Relaxed point defects in PCuAg2S4 (I-42m)

Each is one defect in a periodic cell, named by the atoms that it adds and removes. Nearby atoms may have rearranged, and its site needn't be the most stable one. Unless it was free, the lattice is the bulk crystal's, which may come from another functional.

S in place of one P atom (Ag12Cu6P5S25, charge +1), loosely relaxed in r2SCAN:
48
Lattice="7.8283 2.6094 5.8676 2.6094 -7.8283 -5.8676 2.6094 7.8283 -5.8676" pbc="T T T"
Ag 5.264 2.579 -8.773
S 3.77 -3.858 -7.05
S 6.629 -1.399 -7.101
S 3.787 1.419 -7.072
S 6.638 3.836 -7.077
S 9.054 1.459 -7.031
Cu 5.224 0.014 -5.902
Cu 5.216 5.238 -5.898
S 2.625 7.812 -5.863
Cu 10.455 0.036 -5.838
P 7.824 2.634 -5.848
S 6.608 -3.77 -4.698
S 3.81 -1.418 -4.693
S 9.001 -1.391 -4.67
S 6.615 1.449 -4.679
S 3.794 3.805 -4.676
S 6.632 6.647 -4.671
S 3.85 -6.64 -4.607
S 11.898 1.37 -4.627
S 9.026 3.797 -4.636
Ag 7.801 -5.164 -2.989
Ag 7.765 0.028 -2.953
Ag 5.244 -2.557 -2.926
Ag 2.604 -0.041 -2.95
Ag 10.449 2.545 -2.929
Ag 5.21 2.652 -2.914
Ag 2.589 5.113 -2.881
Ag 7.804 5.231 -2.935
Ag 5.312 7.866 -2.888
S 9.155 -3.974 -1.265
S 1.206 -1.253 -1.235
S 6.426 -1.184 -1.178
S 4.015 1.181 -1.217
S 9.222 1.174 -1.202
S 6.424 4.025 -1.176
S 9.222 6.426 -1.205
Cu 7.844 -2.621 -0.036
P 5.217 0.011 0.003
P 10.436 -0.001 -0.004
Cu 2.602 2.564 0.036
Cu 7.844 2.605 0.007
P 5.216 5.24 -0.026
P 10.43 5.228 -0.011
S 9.273 -1.222 1.203
S 6.403 1.19 1.211
S 9.257 4.034 1.197
Ag 7.851 -0.068 2.902
Ag 7.757 5.169 2.89

Ag in place of one S atom (Ag13Cu6P6S23, charge +1), loosely relaxed in r2SCAN:
48
Lattice="7.8283 2.6094 5.8676 2.6094 -7.8283 -5.8676 2.6094 7.8283 -5.8676" pbc="T T T"
Ag 4.948 3.073 -8.457
S 3.77 -3.917 -7.138
S 6.684 -1.338 -7.103
S 3.761 1.37 -7.083
S 6.726 3.907 -7.006
S 9.031 1.445 -6.922
Cu 5.082 5.216 -6.022
P 2.668 -2.66 -5.888
P 7.892 -2.513 -5.883
Cu 5.231 0.014 -5.909
Cu 10.495 -0.002 -5.79
P 7.786 2.621 -5.76
S 6.422 6.765 -4.777
Ag 3.765 -5.956 -4.734
S 6.71 -3.727 -4.681
S 3.836 -1.457 -4.703
S 3.757 3.802 -4.736
S 9.054 -1.373 -4.633
S 11.892 1.383 -4.648
S 6.543 1.454 -4.608
S 8.929 3.805 -4.526
Ag 2.529 -0.15 -2.962
Ag 10.454 2.513 -2.95
Ag 7.547 5.412 -3.039
Ag 5.29 -2.569 -2.94
Ag 7.734 -0.015 -2.939
Ag 5.179 2.797 -2.909
Ag 2.704 5.187 -2.889
Ag 5.404 8.022 -2.949
S 1.04 -1.26 -1.318
S 3.979 1.188 -1.328
S 9.094 -4.11 -1.217
S 9.244 1.097 -1.182
S 6.461 4.085 -1.189
S 9.179 6.372 -1.231
S 6.395 -1.191 -1.13
Cu 3.01 2.99 -0.424
P 10.43 -5.2 -0.02
Cu 7.712 -2.738 0.009
P 5.173 0.061 -0.044
Cu 7.84 2.615 -0.028
P 10.386 5.197 -0.024
S 9.348 -1.399 1.137
S 6.391 1.195 1.171
S 9.255 3.981 1.192
Ag 7.754 -0.231 2.785
Ag 5.129 2.484 2.908
Ag 7.689 4.97 2.903

Ag in place of one S atom (Ag13Cu6P6S23, charge -1), loosely relaxed in r2SCAN:
48
Lattice="7.8283 2.6094 5.8676 2.6094 -7.8283 -5.8676 2.6094 7.8283 -5.8676" pbc="T T T"
Ag 7.861 1.071 -9.296
Ag 5.289 -2.374 -8.762
Ag 5.599 2.13 -8.025
S 6.823 -1.246 -7.16
S 3.861 -3.817 -7.12
S 3.731 1.226 -6.861
S 8.937 1.457 -6.918
S 6.695 4.037 -6.715
Cu 5.393 -0.039 -5.828
P 2.58 2.603 -5.796
Cu 5.058 5.406 -5.76
P 7.856 2.696 -5.683
Ag 3.223 -5.814 -4.836
S 11.867 1.374 -4.784
S 6.851 -3.613 -4.662
S 9.107 -1.283 -4.672
S 3.856 -1.635 -4.614
S 3.756 3.821 -4.618
S 6.458 6.919 -4.587
S 6.677 1.459 -4.495
S 9.11 3.863 -4.509
Ag 4.586 -3.907 -3.419
Ag 7.691 5.387 -3.082
Ag 2.613 -0.108 -3.028
Ag 10.606 2.535 -2.979
Ag 10.31 -2.592 -2.889
Ag 5.202 2.705 -2.859
Ag 7.783 -0.157 -2.795
S 8.965 -4.123 -1.446
S 6.098 -1.275 -1.307
S 1.108 -1.22 -1.341
S 9.272 1.195 -1.232
S 3.907 1.265 -1.232
S 6.51 4.127 -1.237
S 9.279 6.348 -1.232
P 10.329 -5.154 -0.18
Cu 7.653 -2.617 -0.197
P 5.134 0.033 -0.079
P 10.439 -0.033 -0.051
P 5.334 5.37 -0.05
Cu 7.843 2.646 -0.033
Cu 2.891 2.88 -0.021
Cu 7.893 7.811 -0.043
S 9.201 -1.33 0.999
S 6.459 1.133 1.078
S 9.197 4.038 1.272
Ag 7.888 -0.153 2.82
Ag 5.159 2.338 2.785

Cu in place of one S atom (Ag12Cu7P6S23, charge +1), loosely relaxed in r2SCAN:
48
Lattice="7.8283 2.6094 5.8676 2.6094 -7.8283 -5.8676 2.6094 7.8283 -5.8676" pbc="T T T"
Ag 7.683 1.095 -9.608
Ag 5.501 2.658 -8.683
S 6.755 -1.382 -7.125
S 8.861 1.305 -7.074
S 3.894 1.403 -7.071
S 3.825 -4.014 -6.989
S 6.657 3.907 -6.888
Cu 5.327 -0.026 -5.916
P 2.65 2.575 -5.874
P 2.684 -2.649 -5.843
P 7.83 2.586 -5.791
Cu 5.178 5.28 -5.742
Cu 3.081 -5.772 -5.414
S 3.864 -1.452 -4.684
S 11.86 1.33 -4.664
S 6.758 -3.762 -4.58
S 9.055 -1.389 -4.628
S 6.641 1.397 -4.597
S 3.784 3.773 -4.634
S 6.477 6.86 -4.555
S 9.033 3.712 -4.537
Ag 7.666 5.27 -3.034
Ag 5.187 -2.68 -2.912
Ag 2.577 -0.115 -2.885
Ag 7.74 -0.119 -2.873
Ag 10.562 2.517 -2.852
Ag 5.278 2.687 -2.898
Ag 2.694 5.183 -2.834
S 9.134 -4.129 -1.249
S 1.145 -1.287 -1.202
S 9.275 1.069 -1.173
S 4.048 1.174 -1.227
S 6.472 4.03 -1.15
S 9.215 6.316 -1.201
S 6.376 -1.267 -1.082
Cu 2.937 2.751 -0.061
P 5.221 0.005 0.045
Cu 7.892 2.603 0.01
P 5.268 5.272 -0.007
Cu 7.827 7.799 -0.004
P 10.418 10.38 -0.004
Cu 7.79 -2.733 0.087
S 9.399 -1.391 1.236
S 6.497 1.159 1.208
S 9.343 3.944 1.198
Ag 7.779 5.031 2.846
Ag 7.787 -0.236 2.897
Ag 5.11 2.336 2.947

Cu in place of one S atom (Ag12Cu7P6S23, charge -1), loosely relaxed in r2SCAN:
48
Lattice="7.8283 2.6094 5.8676 2.6094 -7.8283 -5.8676 2.6094 7.8283 -5.8676" pbc="T T T"
Ag 8.181 1.069 -9.191
Ag 5.22 -2.413 -8.676
S 6.82 -1.243 -7.148
S 3.902 1.531 -7.104
S 3.883 -3.876 -7.04
S 9.056 1.418 -6.906
S 6.583 3.833 -6.891
Cu 5.253 0.014 -5.962
P 2.625 -2.693 -5.894
P 7.848 -2.49 -5.875
P 7.829 2.594 -5.774
Cu 5.05 5.214 -5.85
Cu 5.337 -5.114 -5.6
Cu 3.754 -6.717 -4.958
S 3.776 -1.399 -4.747
S 11.762 1.252 -4.709
S 6.63 -3.57 -4.631
S 9.069 -1.43 -4.584
S 6.588 1.418 -4.593
S 3.672 3.785 -4.606
S 6.439 6.744 -4.62
S 8.998 3.752 -4.506
Ag 3.653 -4.861 -3.346
Ag 7.568 5.181 -3.022
Ag 7.745 -0.052 -2.914
Ag 5.145 2.648 -2.9
Ag 10.643 2.57 -2.855
Ag 5.053 -2.402 -2.849
Ag 2.575 -0.104 -2.845
S 1.013 -1.436 -1.384
S 9.056 -4.137 -1.282
S 9.242 1.111 -1.214
S 9.144 6.247 -1.218
S 6.361 -1.242 -1.093
S 3.934 1.232 -1.137
S 6.376 4.001 -1.133
P 10.315 10.252 -0.124
P 5.123 -0.02 0.026
Cu 7.826 2.564 0.013
P 10.43 5.149 -0.008
Cu 7.824 7.662 0.028
Cu 7.789 -2.728 0.086
S 9.391 -1.379 1.198
S 6.429 1.077 1.194
S 9.262 3.931 1.212
Ag 5.328 2.684 2.688
Ag 7.736 -0.399 2.803
Ag 7.845 5.071 3.003

Cu in place of one S atom (Ag12Cu7P6S23, charge -3), relaxed in r2SCAN:
48
Lattice="7.8283 2.6094 5.8676 2.6094 -7.8283 -5.8676 2.6094 7.8283 -5.8676" pbc="T T T"
S 6.82 -1.189 -7.101
S 3.689 -3.772 -6.908
S 6.514 3.651 -6.896
S 3.884 1.511 -6.765
S 8.952 1.29 -6.745
Cu 5.084 5.237 -5.961
P 7.91 -2.376 -5.806
Cu 2.875 -5.653 -5.683
Cu 5.377 0.033 -5.745
P 7.797 2.522 -5.663
P 2.581 2.603 -5.699
Cu 5.283 -4.898 -5.547
S 6.573 6.627 -4.751
S 3.936 -1.327 -4.66
S 12.11 1.442 -4.732
S 6.773 -3.512 -4.563
S 8.972 3.775 -4.59
S 3.745 3.927 -4.553
S 9.136 -1.263 -4.54
S 6.582 1.424 -4.391
Ag 6.494 -5.872 -3.292
Ag 3.736 -5.215 -3.272
Ag 11.103 3.08 -3.134
Ag 2.628 -0.02 -2.963
Ag 7.859 5.325 -2.923
Ag 5.187 2.871 -2.796
Ag 4.951 -2.606 -2.743
Ag 7.99 0.126 -2.684
Ag 2.798 5.06 -2.569
Ag 9.912 -2.5 -2.484
S 8.816 -4.614 -1.798
S 1.107 -1.419 -1.529
S 9.463 1.579 -1.298
S 6.459 -1.24 -1.161
S 4.02 1.223 -1.196
S 6.486 4.163 -1.087
S 9.31 6.415 -1.115
Cu 8.095 -3.182 -0.151
P 5.237 -0.015 -0.062
Cu 7.916 2.683 0.044
P 10.25 0.247 0.152
Cu 8.023 7.842 0.173
Ag 2.045 0.497 1.187
S 6.318 1.182 1.227
S 9.142 4.174 1.431
S 9.11 -2.384 1.724
Ag 7.941 -0.322 2.434
P 7.73 2.596 5.436

Cu in place of one S atom (Ag12Cu7P6S23, charge -2, atomic moments summing to 0.7 μB), relaxed in r2SCAN:
48
Lattice="7.8283 2.6094 5.8676 2.6094 -7.8283 -5.8676 2.6094 7.8283 -5.8676" pbc="T T T"
S 6.791 -1.218 -7.102
S 3.613 -3.81 -6.899
S 6.527 3.716 -6.92
S 8.905 1.298 -6.832
S 3.881 1.565 -6.794
Cu 5.09 5.246 -5.932
P 7.883 -2.395 -5.809
Cu 5.338 0.059 -5.805
Cu 2.901 -5.688 -5.673
Cu 5.348 -4.911 -5.7
Cu 10.56 0.022 -5.726
P 2.579 2.623 -5.706
P 7.777 2.556 -5.712
S 3.888 -1.3 -4.704
S 12.092 1.405 -4.737
S 6.562 6.676 -4.721
S 8.958 3.781 -4.595
S 6.702 -3.504 -4.541
S 9.07 -1.253 -4.545
S 6.571 1.446 -4.45
S 3.719 3.955 -4.548
Ag 6.688 -5.811 -3.32
Ag 3.846 -5.14 -3.292
Ag 11.011 2.962 -3.075
Ag 2.651 0.008 -2.935
Ag 7.855 5.35 -2.913
Ag 4.913 -2.484 -2.761
Ag 5.207 2.879 -2.837
Ag 7.927 0.179 -2.704
Ag 10.013 -2.577 -2.624
Ag 2.83 4.907 -2.459
S 8.901 -4.616 -1.732
S 1.143 -1.433 -1.524
S 9.436 1.582 -1.32
S 6.393 -1.148 -1.172
S 3.973 1.316 -1.165
S 6.466 4.153 -1.079
S 9.279 6.435 -1.112
P 5.213 0.045 -0.051
Cu 7.909 2.684 0.046
Cu 8.244 -3.458 0.102
P 10.196 0.257 0.146
Ag 2.073 0.508 1.212
S 6.35 1.195 1.242
S 9.154 4.164 1.416
S 9.219 -2.434 1.813
Ag 7.899 -0.421 2.453
P 7.786 2.528 5.481

Cu in place of one S atom (Ag12Cu7P6S23, charge +2, atomic moments summing to 0.8 μB), relaxed in r2SCAN:
48
Lattice="7.8283 2.6094 5.8676 2.6094 -7.8283 -5.8676 2.6094 7.8283 -5.8676" pbc="T T T"
Ag 4.977 3.095 -8.432
S 3.753 -3.881 -7.14
S 6.672 -1.353 -7.072
S 3.777 1.38 -7.093
S 6.817 3.903 -7.047
S 9.163 1.459 -6.824
Cu 5.171 5.168 -6.034
Cu 2.851 -5.651 -5.942
P 2.654 -2.554 -5.872
Cu 5.238 0.043 -5.918
P 7.894 -2.539 -5.845
P 7.839 2.655 -5.753
S 6.406 6.79 -4.763
S 6.642 -3.698 -4.682
S 3.827 -1.396 -4.693
S 3.85 3.77 -4.736
S 9.027 -1.366 -4.574
S 11.977 1.381 -4.572
S 6.571 1.482 -4.645
S 8.981 3.849 -4.504
Ag 7.483 -5.427 -3.058
Ag 7.569 5.379 -3.035
Ag 5.342 -2.424 -2.947
Ag 2.559 -0.132 -2.873
Ag 7.686 0.037 -2.936
Ag 10.446 2.522 -2.944
Ag 5.236 2.775 -2.868
Ag 2.848 5.095 -2.891
Ag 5.708 7.748 -2.672
S 8.978 -4.194 -1.288
S 1.061 -1.321 -1.304
S 3.998 1.223 -1.272
S 9.22 1.147 -1.177
S 9.179 6.355 -1.168
S 6.413 -1.146 -1.106
S 6.497 4.069 -1.124
Cu 2.908 2.948 -0.364
Cu 7.738 -2.688 0.006
P 5.182 0.076 0.006
P 10.428 5.184 0.011
P 10.418 10.386 -0.048
Cu 7.883 2.593 0.07
Cu 7.954 7.768 0.18
S 9.407 -1.384 1.144
S 6.415 1.18 1.244
S 9.314 3.976 1.248
Ag 7.739 -0.324 2.829
Ag 7.632 4.91 2.868

Cu in place of one P atom (Ag12Cu7P5S24, charge -4), loosely relaxed in r2SCAN:
48
Lattice="7.8283 2.6094 5.8676 2.6094 -7.8283 -5.8676 2.6094 7.8283 -5.8676" pbc="T T T"
Ag 5.114 -2.548 -8.773
Ag 7.832 0.08 -8.812
Ag 5.239 2.58 -8.778
S 6.662 -1.414 -7.133
S 3.798 1.41 -7.066
S 3.797 -3.817 -7.032
S 9.064 1.382 -6.991
S 6.657 3.774 -7.016
Cu 5.252 5.224 -5.975
P 7.82 -2.596 -5.873
Cu 5.246 -0.018 -5.914
P 2.623 2.639 -5.87
Cu 5.207 -5.228 -5.779
P 7.883 2.592 -5.849
S 6.619 -3.771 -4.715
S 3.824 -1.435 -4.706
S 9.028 -1.416 -4.721
S 6.645 1.398 -4.65
S 3.82 3.818 -4.678
S 6.648 6.619 -4.686
S 11.761 1.32 -4.569
S 9.026 3.821 -4.643
S 3.906 -6.498 -4.527
Ag 2.518 -0.103 -2.978
Ag 7.827 -5.193 -2.94
Ag 5.185 -2.639 -2.912
Ag 7.889 -0.009 -2.931
Ag 10.486 2.525 -2.918
Ag 5.168 2.584 -2.943
Ag 7.838 5.229 -2.911
S 9.119 -3.92 -1.348
S 1.309 -1.295 -1.27
S 6.381 -1.155 -1.211
S 3.963 1.235 -1.201
S 6.416 3.998 -1.186
S 9.26 6.422 -1.216
S 9.206 1.218 -1.148
Cu 7.765 -2.65 -0.163
Cu 10.438 -5.169 -0.006
P 5.164 0.029 -0.017
P 10.423 -0.042 -0.002
Cu 7.809 2.608 0.073
Cu 7.887 7.807 0.091
S 9.218 -1.225 1.136
S 6.36 1.171 1.234
S 9.261 4.057 1.222
Ag 7.967 0.089 2.892
Ag 7.796 5.19 2.93

Cu in place of one P atom (Ag12Cu7P5S24, charge -3, atomic moments summing to 0.8 μB), loosely relaxed in r2SCAN:
48
Lattice="7.8283 2.6094 5.8676 2.6094 -7.8283 -5.8676 2.6094 7.8283 -5.8676" pbc="T T T"
Ag 5.097 -2.537 -8.753
Ag 7.872 0.105 -8.78
Ag 5.232 2.567 -8.775
S 3.794 -3.844 -7.055
S 6.668 -1.414 -7.129
S 3.792 1.421 -7.056
S 9.082 1.396 -6.986
S 6.655 3.772 -7.03
Cu 5.246 -0.012 -5.913
P 2.621 2.648 -5.865
Cu 5.267 5.204 -5.928
Cu 5.183 -5.248 -5.769
Cu 10.505 -0.002 -5.762
P 7.871 2.6 -5.849
S 6.614 -3.779 -4.723
S 3.83 -1.449 -4.721
S 9.027 -1.42 -4.71
S 6.643 1.405 -4.658
S 3.807 3.815 -4.657
S 6.658 6.628 -4.669
S 9.011 3.819 -4.645
S 3.887 -6.56 -4.515
S 11.774 1.368 -4.544
Ag 7.818 -5.198 -2.961
Ag 2.53 -0.111 -3.003
Ag 5.186 -2.64 -2.921
Ag 7.872 -0.004 -2.941
Ag 5.156 2.572 -2.936
Ag 10.462 2.552 -2.9
Ag 7.856 5.244 -2.899
S 9.076 -3.923 -1.331
S 1.358 -1.307 -1.268
S 6.363 -1.144 -1.226
S 3.954 1.222 -1.199
S 9.213 1.197 -1.168
S 6.42 4.001 -1.197
S 9.272 6.451 -1.21
Cu 7.731 -2.617 -0.15
P 5.167 0.029 -0.013
P 10.43 -0.047 -0.012
Cu 7.825 2.607 0.039
P 5.216 5.228 -0.022
S 9.232 -1.232 1.133
S 6.376 1.176 1.215
S 9.262 4.056 1.207
Ag 7.997 0.103 2.88
Ag 7.778 5.161 2.93
Cu 7.832 2.643 5.831

P in place of one S atom (Ag12Cu6P7S23, charge -1), loosely relaxed in r2SCAN:
48
Lattice="7.8283 2.6094 5.8676 2.6094 -7.8283 -5.8676 2.6094 7.8283 -5.8676" pbc="T T T"
Ag 7.655 -0.02 -8.85
Ag 5.187 -2.524 -8.815
Ag 5.182 2.438 -8.832
S 3.828 -3.751 -7.064
S 8.989 1.377 -7.076
S 6.598 3.781 -7.079
S 6.644 -1.42 -7.045
S 3.798 1.42 -7.014
Cu 5.225 -0.017 -5.853
P 7.829 2.607 -5.895
Cu 5.233 5.236 -5.891
P 2.664 -7.764 -5.81
P 7.845 -2.608 -5.846
S 6.654 -3.821 -4.683
S 3.793 -1.414 -4.653
S 9.054 -1.424 -4.66
S 6.647 1.42 -4.671
S 11.84 1.414 -4.711
S 3.79 3.821 -4.653
S 9.027 3.787 -4.69
S 6.68 6.637 -4.69
P 3.86 -6.557 -4.611
Ag 10.522 2.621 -2.956
Ag 7.83 5.191 -2.954
Ag 5.211 -2.653 -2.937
Ag 10.45 -2.605 -2.871
Ag 2.562 -0.028 -2.916
Ag 7.857 0.012 -2.942
Ag 5.243 2.626 -2.946
S 9.22 -4.051 -1.236
S 1.19 -1.213 -1.187
S 6.44 -1.211 -1.226
S 4.043 1.194 -1.236
S 9.256 1.243 -1.226
S 6.426 4.029 -1.187
S 9.239 6.403 -1.217
Cu 7.856 -2.631 -0.044
P 5.233 -0.01 -0.035
P 10.429 0.021 -0.01
Cu 2.594 2.573 0.019
Cu 7.841 2.613 -0.019
P 10.426 5.233 0.023
Cu 7.84 7.83 -0.033
S 9.237 -1.157 1.169
S 6.421 1.18 1.172
S 9.233 4.042 1.219
Ag 7.85 0.042 2.933
Ag 5.217 2.56 2.93

P in place of one Ag atom (Ag11Cu6P7S24, charge +2), loosely relaxed in r2SCAN:
48
Lattice="7.8283 2.6094 5.8676 2.6094 -7.8283 -5.8676 2.6094 7.8283 -5.8676" pbc="T T T"
Ag 7.651 0.275 -8.918
Ag 5.154 -2.36 -8.803
P 5.269 2.618 -8.131
S 3.86 -3.745 -7.135
S 6.705 -1.369 -7.113
S 8.99 1.415 -7.091
S 3.967 1.454 -6.947
S 6.471 3.809 -6.931
Cu 5.234 -5.178 -5.893
Cu 5.307 -0.06 -5.828
Cu 5.117 5.328 -5.826
P 7.911 2.47 -5.714
P 2.546 2.742 -5.726
S 3.691 -6.566 -4.851
S 11.839 1.411 -4.798
S 6.622 -3.761 -4.682
S 3.769 -1.408 -4.726
S 9.028 -1.399 -4.702
S 9.048 3.771 -4.642
S 3.778 3.869 -4.56
S 6.58 6.66 -4.629
S 6.69 1.332 -4.543
Ag 7.757 5.195 -2.96
Ag 5.02 -2.668 -2.94
Ag 10.346 -2.488 -2.908
Ag 2.632 -0.02 -2.948
Ag 5.23 2.61 -2.904
Ag 10.733 2.629 -2.924
Ag 7.915 -0.18 -2.809
S 9.184 -4.076 -1.342
S 1.147 -1.247 -1.325
S 9.272 1.311 -1.287
S 6.31 -1.286 -1.214
S 4.007 1.182 -1.183
S 6.436 4.003 -1.167
S 9.269 6.406 -1.239
Cu 7.802 -2.676 -0.125
P 10.424 0.029 -0.117
Cu 7.812 7.793 -0.091
P 5.196 -0.026 0.003
Cu 7.823 2.575 0.012
P 5.223 5.225 -0.029
S 9.306 -1.272 0.982
S 6.464 1.074 1.201
S 9.247 4.069 1.222
Ag 8.015 -0.316 2.818
Ag 5.232 2.546 2.793
P 7.82 2.603 5.719

P in place of one Ag atom (Ag11Cu6P7S24, charge +1, atomic moments summing to 0.7 μB), loosely relaxed in r2SCAN:
48
Lattice="7.8283 2.6094 5.8676 2.6094 -7.8283 -5.8676 2.6094 7.8283 -5.8676" pbc="T T T"
Ag 7.648 0.292 -8.911
Ag 5.174 -2.352 -8.822
P 5.277 2.609 -8.074
S 3.861 -3.732 -7.175
S 6.713 -1.368 -7.115
S 8.997 1.416 -7.077
S 3.97 1.438 -6.899
S 6.5 3.815 -6.876
Cu 5.333 -0.087 -5.808
Cu 5.103 5.331 -5.798
P 7.92 2.501 -5.72
S 3.67 -6.557 -4.858
S 11.84 1.434 -4.795
S 6.6 -3.769 -4.693
S 3.772 -1.425 -4.721
S 9.019 -1.406 -4.695
S 9.069 3.788 -4.637
S 3.761 3.851 -4.562
S 6.578 6.688 -4.628
S 6.705 1.353 -4.548
Ag 2.611 -0.029 -2.955
Ag 7.747 5.194 -2.969
Ag 5.005 -2.683 -2.93
Ag 10.356 -2.517 -2.914
Ag 5.232 2.605 -2.914
Ag 10.75 2.658 -2.907
Ag 7.9 -0.166 -2.802
S 9.173 -4.09 -1.367
S 1.148 -1.259 -1.315
S 9.283 1.316 -1.297
S 6.314 -1.311 -1.217
S 4.004 1.181 -1.21
S 6.423 4.007 -1.174
S 9.249 6.401 -1.231
Cu 7.845 -2.666 -0.106
P 10.43 0.022 -0.126
Cu 2.6 2.641 -0.06
Cu 7.819 7.809 -0.058
P 5.194 -0.029 -0.021
Cu 7.824 2.584 -0.011
P 5.214 5.22 -0.019
P 10.367 5.331 0.123
S 9.329 -1.258 0.988
S 6.47 1.073 1.168
S 9.238 4.051 1.216
Ag 8.001 -0.301 2.827
Ag 5.209 2.522 2.769
P 7.822 2.616 5.711

P in place of one Cu atom (Ag12Cu5P7S24, charge +2), loosely relaxed in r2SCAN:
48
Lattice="7.8283 2.6094 5.8676 2.6094 -7.8283 -5.8676 2.6094 7.8283 -5.8676" pbc="T T T"
Ag 7.719 0.153 -8.807
Ag 5.363 2.518 -8.77
Ag 5.095 -2.36 -8.721
S 3.779 -3.864 -7.145
S 9.065 1.425 -7.083
S 6.675 3.894 -7.098
S 6.424 -1.137 -6.902
S 3.999 1.263 -6.914
P 7.991 2.78 -5.947
Cu 5.249 5.219 -5.832
P 7.817 -2.594 -5.732
P 2.64 2.602 -5.72
P 5.205 0.033 -5.441
S 3.776 -6.635 -4.763
S 3.625 -1.57 -4.786
S 11.864 1.383 -4.777
S 6.769 1.61 -4.729
S 6.592 -3.782 -4.641
S 9.019 -1.366 -4.633
S 3.793 3.821 -4.565
S 9.152 3.847 -4.636
S 6.616 6.679 -4.62
Ag 5.18 -2.438 -2.999
Ag 7.62 -0.006 -2.985
Ag 2.698 -0.069 -2.927
Ag 10.599 2.442 -2.895
Ag 5.235 2.53 -2.918
Ag 7.834 5.247 -2.949
S 9.237 -4.078 -1.307
S 9.147 1.138 -1.291
S 1.228 -1.251 -1.225
S 6.396 -1.232 -1.167
S 4.012 1.199 -1.203
S 6.307 4.149 -1.193
S 9.367 6.284 -1.204
P 10.272 -0.175 -0.126
Cu 7.792 2.616 -0.061
Cu 7.875 7.767 -0.055
Cu 7.874 -2.682 -0.036
P 5.206 -0.01 -0.004
Cu 2.598 2.619 -0.04
S 9.189 -1.323 1.177
S 6.428 1.195 1.154
S 9.273 3.93 1.199
Ag 7.834 0.028 2.892
Ag 5.208 2.514 2.86
Ag 7.844 5.146 2.862
P 7.837 2.592 5.768

P in place of one Cu atom (Ag12Cu5P7S24, charge +1, atomic moments summing to 0.6 μB), relaxed in r2SCAN:
48
Lattice="7.8283 2.6094 5.8676 2.6094 -7.8283 -5.8676 2.6094 7.8283 -5.8676" pbc="T T T"
Ag 5.078 -2.465 -8.758
Ag 7.759 0.179 -8.816
Ag 5.179 2.644 -8.808
S 3.814 -3.843 -7.081
S 9.035 1.43 -7.064
S 6.644 3.875 -7.082
S 3.817 1.539 -7.004
S 6.568 -1.287 -6.854
P 7.946 2.779 -5.927
Cu 10.423 0.052 -5.832
Cu 5.211 5.228 -5.813
P 5.576 -0.24 -5.327
S 3.752 -6.584 -4.706
S 3.618 -1.598 -4.717
S 11.818 1.499 -4.67
S 9.115 3.885 -4.661
S 6.69 -3.898 -4.644
S 9.114 -1.494 -4.614
S 6.861 1.559 -4.64
S 3.733 3.86 -4.608
S 6.596 6.689 -4.637
Ag 5.247 -2.6 -3.048
Ag 7.706 -0.227 -2.99
Ag 2.586 -0.02 -2.99
Ag 5.143 2.514 -3.014
Ag 7.864 5.311 -2.953
Ag 10.548 2.665 -2.812
S 9.231 -4.043 -1.276
S 9.172 1.102 -1.338
S 3.989 1.17 -1.251
S 6.364 4.046 -1.269
S 6.336 -1.261 -1.197
S 1.202 -1.201 -1.177
S 9.187 6.504 -1.179
Cu 7.837 2.591 -0.158
Cu 7.829 -2.645 -0.069
P 10.286 -0.134 -0.093
P 10.422 -5.198 -0.039
P 5.187 -0.012 -0.028
Cu 2.631 2.579 -0.032
P 10.401 5.295 -0.01
P 5.32 5.117 0.119
S 9.117 -1.273 1.147
S 6.441 1.179 1.097
S 9.245 3.98 1.099
Ag 7.802 0.065 2.926
Ag 5.304 2.425 2.921
Ag 8.013 5.088 2.943
